Relaxed structures from a DFT study of one added water molecule (whole or as two hydroxyls) in amorphous In-Ga-Zn oxide (In:Ga:Zn = 2:3:1)

They can include metastable forms and reference structures, such as a clean host or a free molecule. Learned potentials proposed many of the starting structures, and made any amorphous part.

A periodic cell (Ga36H2In24O103Zn12), relaxed in r2SCAN:
177
Lattice="12.9819 0 0 0 12.9819 0 0 0 12.9819" pbc="T T T"
O 0.365 9.501 0.174
Ga 8.624 4.764 0.272
Ga 2.844 3.206 0.529
O 2.224 12.052 0.583
O 3.572 9.01 0.743
O 7.085 3.838 0.759
O 7.058 10.88 0.863
Ga 0.344 6.093 0.963
O 6.584 7.947 1.03
Ga 8.846 10.586 0.987
In 1.044 0.811 1.052
O 12.785 2.565 1.066
O 11.72 7.171 1.125
O 1.711 4.61 1.17
In 11.412 9.22 1.213
O 10.091 4.276 1.294
In 6.789 12.949 1.278
O 4.258 4.161 1.365
Ga 3.201 5.793 1.36
O 9.297 8.817 1.395
In 3.878 11.014 1.421
Zn 1.72 9.007 1.59
Ga 4.968 8.286 1.796
O 10.386 1.109 1.903
O 2.776 1.851 1.916
O 1.645 7.123 1.878
Ga 5.861 3.877 2.141
O 4.881 12.649 2.096
Ga 7.966 7.862 2.262
Ga 9.928 2.82 2.425
O 4.345 6.728 2.487
Ga 12.917 3.515 2.593
O 8.419 6.095 2.591
In 10.585 6.16 2.566
O 9.764 11.163 2.577
O 12.635 5.349 2.686
Ga 4.186 1.157 2.896
O 5.801 2.129 2.878
O 5.049 9.786 2.859
O 12.616 9.888 2.894
O 8.004 0.311 3.024
O 2.466 10.34 3.014
O 0.704 12.962 3.04
Ga 9.816 12.88 3.164
O 8.391 3.088 3.465
Ga 0.892 11.173 3.452
O 11.312 3.142 3.635
O 6.112 4.818 3.69
Zn 1.031 6.719 3.721
O 7.901 8.802 3.846
O 10.737 7.921 3.882
O 1.006 2.88 3.976
Ga 7.209 1.606 4.081
Ga 7.973 4.848 4.117
Zn 9.37 10.015 4.102
Ga 1.517 1.136 4.269
O 2.372 5.47 4.318
Ga 4.011 9.838 4.371
O 3.309 0.751 4.482
In 4.321 6.293 4.512
Ga 12.077 9.056 4.524
H 5.328 3.492 4.555
O 9.832 5.392 4.612
O 10.656 0.107 4.804
O 6.033 0.244 4.833
O 3.373 8.176 4.826
Ga 11.124 4.186 5.148
O 0.396 7.915 5.101
O 4.676 3.066 5.163
Ga 1.366 4.252 5.189
O 6.107 7.203 5.341
O 0.648 10.947 5.286
O 10.907 10.221 5.392
Zn 9.917 7.188 5.49
Ga 7.105 8.758 5.52
O 5.715 10.082 5.512
O 12.684 4.987 5.695
O 8.232 10.836 5.714
Ga 6.666 11.766 5.732
Zn 12.105 12.093 5.731
H 4.551 3.817 5.817
O 0.864 0.49 5.886
O 7.86 1.876 5.88
O 7.484 4.62 6.017
O 3.201 10.66 5.957
In 9.8 1.311 6.238
In 4.738 1.097 6.264
In 2.028 8.56 6.318
O 4.541 5.271 6.424
Ga 1.956 11.991 6.418
O 10.497 3.234 6.586
O 2.092 3.451 6.622
Ga 6.312 5.902 6.596
O 8.508 8.038 6.578
In 9.785 10.806 7.125
Ga 7.35 3.124 7.208
O 10.862 7.189 7.236
O 1.788 6.488 7.33
O 5.801 12.244 7.315
O 3.092 0.424 7.372
In 12.686 6.33 7.497
In 4.737 10.267 7.484
O 9.487 12.842 7.65
In 1.398 1.817 7.674
O 5.677 2.407 7.656
O 12.295 1.537 7.776
O 11.769 11.475 7.805
In 3.093 4.918 7.874
O 0.739 8.924 7.939
O 3.682 8.485 7.975
Ga 11.47 3.166 8.195
Ga 9.387 7.74 8.227
O 1.501 11.653 8.203
O 6.517 6.278 8.315
O 6.394 9.22 8.277
Ga 0.149 10.5 8.648
O 8.201 3.618 8.741
O 12.421 4.6 8.681
O 9.495 9.578 8.846
In 11.1 0.207 8.978
O 2.912 3.284 9.107
In 2.132 7.681 9.167
O 4.126 11.263 9.211
O 10.443 2.183 9.338
Zn 4.743 2.582 9.345
In 5.332 7.675 9.306
Zn 5.711 12.586 9.253
Ga 2.753 12.731 9.257
Zn 7.552 9.885 9.57
O 1.528 1.159 9.661
O 3.664 6.165 9.662
O 9.065 6.705 9.71
O 0.221 6.877 9.668
In 7.428 5.207 9.854
O 4.364 0.778 10.09
O 7.037 11.676 10.338
O 12.565 10.32 10.441
O 5.637 3.92 10.524
Ga 9.248 2.695 10.575
Ga 12.819 5.247 10.597
O 10.048 12.249 10.595
O 7.778 1.516 10.658
Ga 2 2.71 10.727
Ga 3.671 10.418 10.813
O 2.241 8.933 10.898
In 10.229 10.073 10.933
O 2.373 11.818 10.917
O 6.141 6.504 11.005
O 4.97 9.046 10.956
O 0.396 3.557 11.097
Ga 8.279 12.801 11.066
Ga 4.367 5.231 11.222
O 11.117 5.074 11.329
Ga 10.096 6.588 11.309
In 0.11 8.241 11.407
O 10.989 8.2 11.408
O 8.048 9.363 11.405
O 8.352 4.052 11.479
O 3.269 3.793 11.743
O 10.355 2.125 12.035
In 6.567 2.727 11.97
Zn 3.627 8.042 12.044
Zn 6.407 10.43 12.023
O 0.569 6.327 12.137
In 0.751 11.306 12.091
In 3.808 0.265 12.153
Zn 7.259 7.631 12.165
Zn 11.905 3.192 12.348
O 4.633 11.293 12.292
O 2.24 1.66 12.373
O 8.803 6.476 12.635
O 3.846 6.314 12.658
O 12.594 12.86 12.78
In 10.599 0.247 12.911
O 5.634 1.155 12.882
O 8.525 12.828 12.91
O 10.461 10.772 12.961

A periodic cell (Ga36H2In24O103Zn12), relaxed in HSE06:
177
Lattice="12.9819 0 0 0 12.9819 0 0 0 12.9819" pbc="T T T"
O 0.376 9.507 0.156
Ga 8.624 4.776 0.29
Ga 2.856 3.225 0.532
O 2.228 12.06 0.575
O 3.603 9.034 0.732
O 7.085 3.844 0.787
O 7.069 10.87 0.823
In 1.065 0.819 1.035
Ga 0.355 6.099 0.965
Ga 8.859 10.584 0.965
O 12.811 2.566 1.072
O 1.734 4.639 1.143
O 11.731 7.176 1.142
O 6.598 7.95 1.051
In 11.429 9.211 1.195
In 6.805 12.913 1.235
O 10.085 4.276 1.3
Ga 3.217 5.813 1.334
O 4.266 4.183 1.376
O 9.316 8.832 1.421
In 3.871 11.037 1.422
Zn 1.747 9.01 1.559
Ga 4.982 8.311 1.802
O 10.361 1.135 1.905
O 2.782 1.862 1.901
O 1.646 7.135 1.87
O 4.908 12.666 2.077
Ga 5.862 3.94 2.175
Ga 7.989 7.862 2.269
Ga 9.902 2.842 2.438
O 4.315 6.769 2.482
Ga 12.893 3.499 2.611
O 8.468 6.107 2.582
In 10.609 6.163 2.578
O 9.691 11.199 2.576
O 12.641 5.333 2.668
Ga 4.167 1.137 2.882
O 5.028 9.812 2.864
O 12.572 9.925 2.881
O 7.962 0.378 2.977
O 5.694 2.246 3.05
O 2.448 10.341 2.989
O 0.705 12.972 3.015
Ga 9.768 12.908 3.15
Ga 0.881 11.182 3.422
O 8.358 3.112 3.458
O 11.293 3.147 3.642
O 6.133 4.958 3.657
Zn 1.077 6.727 3.717
O 10.756 7.9 3.897
O 7.904 8.781 3.862
O 1.002 2.88 3.986
Ga 7.187 1.629 4.094
Ga 7.967 4.87 4.12
Zn 9.354 10.026 4.092
Ga 1.513 1.128 4.258
O 3.291 0.691 4.447
O 2.385 5.466 4.354
Ga 4.002 9.829 4.38
H 4.978 3.061 4.451
In 4.35 6.29 4.496
Ga 12.078 9.063 4.503
O 9.822 5.384 4.629
O 10.618 0.112 4.785
O 3.384 8.165 4.835
O 6.051 0.243 4.866
O 0.431 7.961 5.059
Ga 11.114 4.185 5.16
Ga 1.352 4.255 5.2
O 4.473 2.986 5.278
O 0.64 10.985 5.255
O 6.087 7.222 5.394
O 10.899 10.219 5.379
Zn 9.936 7.181 5.505
Ga 7.114 8.752 5.539
O 5.709 10.072 5.52
O 12.667 5.007 5.682
O 8.219 10.807 5.732
Ga 6.656 11.742 5.744
Zn 12.077 12.082 5.707
H 4.58 3.85 5.788
O 0.861 0.504 5.88
O 7.874 1.898 5.87
O 7.471 4.617 6.016
O 3.187 10.645 5.959
In 9.787 1.299 6.231
In 4.747 1.057 6.303
In 2.036 8.527 6.321
O 4.549 5.229 6.4
Ga 1.941 11.985 6.404
O 10.528 3.191 6.581
Ga 6.304 5.892 6.605
O 8.521 8.024 6.593
O 1.964 3.499 6.706
In 9.79 10.779 7.117
Ga 7.358 3.129 7.213
O 10.894 7.194 7.248
O 1.78 6.488 7.34
O 5.792 12.214 7.322
O 3.085 0.414 7.357
In 12.686 6.283 7.52
In 4.725 10.247 7.485
O 9.487 12.815 7.613
In 1.377 1.784 7.652
O 5.722 2.36 7.668
O 12.294 1.51 7.831
O 11.756 11.454 7.803
In 3.1 4.926 7.861
O 0.783 8.946 7.945
O 3.69 8.469 7.975
Ga 11.458 3.136 8.215
Ga 9.415 7.731 8.23
O 1.475 11.69 8.193
O 6.485 6.248 8.327
O 6.383 9.219 8.291
Ga 0.155 10.507 8.645
O 8.191 3.633 8.747
O 12.367 4.591 8.702
O 9.502 9.57 8.838
In 11.066 0.182 8.961
O 2.993 3.336 9.129
In 2.141 7.685 9.165
O 4.105 11.257 9.2
O 10.389 2.153 9.313
Zn 4.787 2.586 9.349
In 5.34 7.675 9.31
Zn 5.707 12.561 9.259
Ga 2.752 12.735 9.25
O 1.582 1.201 9.638
Zn 7.569 9.886 9.56
O 3.673 6.182 9.659
O 9.08 6.69 9.703
O 0.245 6.866 9.666
In 7.433 5.209 9.862
O 4.38 0.77 10.089
O 7.049 11.677 10.341
O 12.581 10.316 10.438
Ga 9.259 2.688 10.599
O 5.663 3.923 10.559
Ga 12.828 5.256 10.61
O 10.047 12.219 10.57
O 7.799 1.512 10.712
Ga 2.042 2.736 10.712
Ga 3.66 10.429 10.81
O 2.255 8.929 10.892
O 4.981 9.073 10.948
In 10.233 10.058 10.935
O 2.359 11.822 10.908
O 6.16 6.522 10.995
O 0.435 3.576 11.088
Ga 8.3 12.789 11.066
Ga 4.37 5.232 11.207
O 11.134 5.075 11.343
Ga 10.106 6.58 11.303
In 0.12 8.248 11.393
O 11.004 8.191 11.381
O 8.07 9.365 11.396
O 8.363 4.046 11.499
O 3.293 3.797 11.754
O 10.408 2.111 12.012
In 6.586 2.741 11.998
Zn 3.655 8.056 12.038
Zn 6.395 10.427 11.993
In 3.826 0.282 12.136
O 0.558 6.349 12.139
In 0.751 11.313 12.089
Zn 7.275 7.635 12.173
Zn 11.948 3.191 12.342
O 4.62 11.316 12.285
O 2.268 1.667 12.364
O 3.865 6.324 12.638
O 8.813 6.473 12.625
O 12.598 12.853 12.796
In 10.618 0.27 12.932
O 5.66 1.161 12.892
O 8.569 12.794 12.907
O 10.479 10.745 12.957

A periodic cell (Ga36H2In24O103Zn12), relaxed in r2SCAN:
177
Lattice="12.9819 0 0 0 12.9819 0 0 0 12.9819" pbc="T T T"
O 10.46 10.807 0.01
O 8.516 12.826 0.009
Ga 2.758 3.43 0.245
O 0.334 9.541 0.17
Ga 8.516 4.822 0.368
O 2.25 12.102 0.573
O 6.958 3.873 0.795
O 3.566 9.002 0.753
O 7.023 10.924 0.942
Ga 0.26 6.108 1.023
O 6.557 7.975 1.038
Ga 8.823 10.653 1.018
In 1.022 0.793 1.077
O 12.795 2.529 1.086
O 1.675 4.653 1.089
O 11.668 7.22 1.158
O 9.991 4.265 1.331
In 11.373 9.258 1.264
In 6.75 0.021 1.396
Ga 3.146 5.8 1.389
O 9.254 8.866 1.396
O 4.077 3.986 1.467
Zn 1.679 9.01 1.524
In 3.87 11.014 1.458
Ga 4.944 8.264 1.813
O 1.624 7.127 1.899
O 10.354 1.103 1.956
Ga 5.746 3.728 2.198
O 4.865 12.604 2.219
Ga 7.951 7.895 2.263
Ga 9.836 2.807 2.441
O 4.324 6.69 2.48
O 2.751 1.606 2.552
H 2.849 2.57 2.626
Ga 12.738 3.427 2.649
O 12.499 5.233 2.559
O 8.356 6.102 2.552
In 10.552 6.156 2.59
O 9.783 11.166 2.607
O 5.852 1.987 2.883
O 5.008 9.725 2.928
O 12.597 9.865 2.923
O 2.405 10.278 2.98
O 0.529 12.932 2.987
O 8.019 0.28 3.158
Ga 9.842 12.866 3.245
Ga 4.368 0.818 3.546
O 8.33 3.108 3.497
Ga 0.862 11.178 3.455
O 11.181 3.098 3.711
O 6.022 4.778 3.676
Zn 1.468 7.064 3.848
O 10.719 7.897 3.901
O 7.895 8.79 3.878
O 0.911 2.85 3.979
Ga 7.23 1.636 4.137
Ga 7.885 4.873 4.096
Ga 1.522 1.067 4.17
O 2.352 5.394 4.244
Zn 9.337 10.054 4.158
Ga 3.86 9.75 4.339
In 4.35 6.132 4.484
Ga 12.049 9.035 4.546
O 2.986 12.877 4.549
O 9.736 5.416 4.615
O 3.224 8.042 4.754
O 10.712 0.1 4.864
O 5.9 0.23 4.861
H 4.465 3.12 4.921
O 4.07 2.238 4.975
Ga 1.222 4.285 5.132
Ga 10.998 4.202 5.191
O 0.408 7.969 5.174
O 0.695 11.005 5.288
O 6.069 7.12 5.363
O 10.894 10.177 5.434
Zn 9.896 7.206 5.515
Ga 7.06 8.652 5.52
O 5.783 10.041 5.578
O 8.336 11.088 5.645
O 12.558 5.038 5.665
Ga 6.66 11.737 5.715
Zn 12.223 12.201 5.828
O 0.84 0.578 5.872
O 7.831 1.82 5.943
O 7.489 4.607 6.015
O 3.216 10.49 5.989
Ga 2.132 12.092 6.2
In 9.812 1.272 6.274
O 4.523 5.126 6.349
In 2.028 8.618 6.407
In 4.92 1.101 6.577
O 10.394 3.243 6.643
Ga 6.232 5.792 6.621
O 8.5 8.103 6.598
O 1.825 3.568 6.664
In 9.806 10.857 7.13
Ga 7.483 3.171 7.248
O 1.773 6.513 7.34
O 10.833 7.183 7.265
O 3.134 0.463 7.399
O 5.874 12.243 7.367
In 12.671 6.323 7.497
In 4.77 10.237 7.508
In 1.359 1.799 7.602
O 5.788 2.544 7.748
O 9.476 12.874 7.745
O 12.235 1.55 7.768
In 3.065 4.891 7.776
O 11.788 11.532 7.825
O 3.695 8.469 8.001
O 0.747 8.943 8.026
O 1.558 11.687 8.076
Ga 11.43 3.183 8.224
O 6.483 6.217 8.326
Ga 9.382 7.785 8.252
O 6.416 9.214 8.339
Ga 0.205 10.574 8.626
O 12.383 4.617 8.711
O 8.318 3.66 8.789
O 9.495 9.623 8.865
In 11.101 0.233 9.042
O 2.939 3.23 8.989
In 2.136 7.652 9.199
O 4.142 11.252 9.223
Ga 2.736 12.714 9.213
In 5.338 7.668 9.305
Zn 5.707 12.548 9.346
Zn 4.761 2.62 9.406
O 10.532 2.219 9.486
O 3.679 6.154 9.623
Zn 7.566 9.906 9.623
O 1.501 1.159 9.652
O 9.036 6.755 9.744
O 0.222 6.871 9.695
In 7.461 5.215 9.883
O 4.359 0.793 10.107
O 12.582 10.367 10.429
O 7.047 11.691 10.414
Ga 1.973 2.738 10.577
O 5.676 3.921 10.568
Ga 12.791 5.264 10.627
O 7.816 1.538 10.705
Ga 9.286 2.732 10.673
O 10.049 12.273 10.658
Ga 3.668 10.401 10.83
O 2.247 8.918 10.933
O 2.378 11.832 10.902
O 6.133 6.506 11.016
O 4.959 9.023 10.974
In 10.245 10.105 10.954
O 0.419 3.573 11.131
Ga 8.286 12.823 11.14
Ga 4.44 5.291 11.166
O 11.089 5.075 11.347
Ga 10.079 6.603 11.346
O 10.976 8.218 11.403
In 0.096 8.258 11.411
O 3.232 3.86 11.523
O 8.04 9.395 11.459
O 8.332 4.07 11.555
In 6.59 2.713 12.014
O 10.342 2.135 12.148
Zn 3.643 8.007 12.069
Zn 6.412 10.464 12.095
In 0.743 11.326 12.068
In 3.816 0.263 12.174
O 0.511 6.353 12.187
Zn 7.248 7.671 12.175
O 4.614 11.277 12.317
Zn 11.92 3.165 12.365
O 2.321 1.745 12.567
O 3.859 6.253 12.679
O 8.768 6.501 12.656
O 12.608 12.907 12.723
O 5.645 1.123 12.893
In 10.604 0.235 12.972

A periodic cell (Ga36H2In24O103Zn12), relaxed in HSE06:
177
Lattice="12.9819 0 0 0 12.9819 0 0 0 12.9819" pbc="T T T"
In 10.629 0.202 0.031
O 10.473 10.794 0.011
O 8.555 12.796 0.016
O 0.324 9.533 0.153
Ga 2.765 3.42 0.254
Ga 8.517 4.83 0.352
O 2.242 12.052 0.571
O 6.956 3.88 0.78
O 3.58 9.012 0.757
O 7.03 10.933 0.932
Ga 0.252 6.113 1.021
Ga 8.831 10.668 1.015
In 1.068 0.748 1.095
O 12.873 2.489 1.118
O 1.683 4.668 1.056
O 6.56 7.983 1.061
O 11.664 7.224 1.182
O 9.963 4.274 1.341
In 11.374 9.249 1.261
In 6.749 0.006 1.391
Ga 3.146 5.805 1.366
O 9.261 8.889 1.411
O 4.072 3.993 1.47
Zn 1.683 9.006 1.492
In 3.866 11.019 1.456
Ga 4.947 8.275 1.829
O 1.613 7.129 1.89
O 10.353 1.114 1.962
Ga 5.744 3.735 2.186
O 4.864 12.606 2.208
Ga 7.965 7.911 2.272
Ga 9.83 2.818 2.443
O 12.489 5.207 2.526
O 4.297 6.707 2.474
O 2.762 1.593 2.584
H 2.869 2.552 2.638
O 8.374 6.13 2.578
In 10.558 6.144 2.598
O 9.758 11.197 2.608
Ga 12.749 3.412 2.659
O 5.826 2.004 2.897
O 4.967 9.734 2.949
O 12.55 9.884 2.93
O 2.368 10.274 2.971
O 0.547 12.93 2.997
O 8.008 0.31 3.131
Ga 9.829 12.888 3.251
O 8.318 3.115 3.482
Ga 0.828 11.172 3.464
Ga 4.373 0.803 3.556
O 6.023 4.807 3.641
O 11.185 3.096 3.698
Zn 1.472 7.064 3.846
O 10.727 7.851 3.913
O 7.889 8.811 3.882
O 0.918 2.849 3.992
Ga 7.212 1.648 4.119
Ga 7.88 4.88 4.079
Ga 1.537 1.066 4.178
Zn 9.308 10.096 4.168
O 2.342 5.392 4.263
Ga 3.769 9.745 4.312
In 4.342 6.125 4.464
Ga 12.022 9.022 4.542
O 9.739 5.383 4.622
O 2.989 12.863 4.561
O 3.202 8.031 4.757
O 10.694 0.119 4.872
O 5.899 0.224 4.859
H 4.429 3.103 4.947
O 4.053 2.218 4.992
Ga 1.219 4.278 5.149
Ga 11.003 4.178 5.192
O 0.416 8.005 5.155
O 0.679 11.045 5.293
O 6.038 7.128 5.352
O 10.861 10.14 5.441
Zn 9.894 7.176 5.523
Ga 7.05 8.637 5.511
O 5.818 10.042 5.619
O 8.359 11.163 5.647
O 12.553 5.029 5.671
Ga 6.658 11.734 5.725
O 0.852 0.606 5.881
O 7.809 1.845 5.917
Zn 12.236 12.266 5.852
O 7.453 4.626 5.98
O 3.204 10.471 5.985
Ga 2.128 12.09 6.203
In 9.747 1.256 6.271
O 4.507 5.135 6.329
In 2.021 8.594 6.418
In 4.912 1.081 6.57
O 10.439 3.179 6.628
Ga 6.21 5.809 6.609
O 8.48 8.072 6.592
O 1.809 3.576 6.69
In 9.82 10.865 7.123
Ga 7.441 3.197 7.213
O 10.837 7.179 7.274
O 3.136 0.46 7.401
O 1.749 6.516 7.352
O 5.862 12.241 7.363
In 12.654 6.293 7.516
In 4.765 10.216 7.502
In 1.375 1.796 7.607
O 5.773 2.527 7.72
O 9.477 12.871 7.745
In 3.065 4.917 7.758
O 11.784 11.543 7.827
O 12.279 1.539 7.861
O 3.685 8.46 8.002
O 0.77 8.964 8.037
O 1.546 11.715 8.08
Ga 11.427 3.161 8.234
Ga 9.378 7.793 8.237
O 6.424 6.198 8.323
O 6.393 9.212 8.373
Ga 0.206 10.587 8.623
O 8.281 3.702 8.72
O 12.368 4.603 8.713
O 9.489 9.631 8.845
In 11.078 0.236 9.043
O 2.988 3.283 8.982
In 2.128 7.658 9.204
O 4.134 11.242 9.212
Ga 2.747 12.715 9.214
In 5.328 7.665 9.314
Zn 5.71 12.526 9.336
Zn 4.787 2.62 9.392
O 10.482 2.219 9.473
O 3.667 6.165 9.632
Zn 7.573 9.914 9.622
O 1.568 1.198 9.656
O 8.998 6.776 9.724
O 0.225 6.866 9.695
In 7.456 5.207 9.854
O 4.385 0.789 10.107
O 12.59 10.371 10.426
O 7.062 11.708 10.419
Ga 2.017 2.788 10.535
O 5.689 3.912 10.581
Ga 12.755 5.269 10.629
O 10.059 12.253 10.646
O 7.889 1.553 10.771
Ga 9.368 2.733 10.775
Ga 3.664 10.404 10.825
O 2.241 8.914 10.935
O 2.379 11.834 10.899
O 6.135 6.497 11.004
O 4.952 9.028 10.975
In 10.241 10.102 10.955
O 0.455 3.592 11.112
Ga 4.446 5.288 11.155
Ga 8.311 12.819 11.151
O 11.045 5.09 11.278
Ga 10.053 6.613 11.31
O 10.968 8.221 11.368
In 0.081 8.256 11.398
O 3.259 3.835 11.535
O 8.043 9.403 11.459
O 8.352 4.07 11.551
In 6.61 2.715 12.011
Zn 3.646 8.012 12.07
Zn 6.415 10.481 12.087
In 0.747 11.317 12.059
In 3.847 0.272 12.157
O 10.453 2.1 12.168
O 0.459 6.356 12.184
Zn 7.239 7.669 12.18
O 4.609 11.289 12.311
Zn 12.082 3.028 12.371
O 2.371 1.717 12.63
O 8.764 6.505 12.643
O 3.857 6.251 12.661
O 12.627 12.893 12.744
O 5.686 1.112 12.882
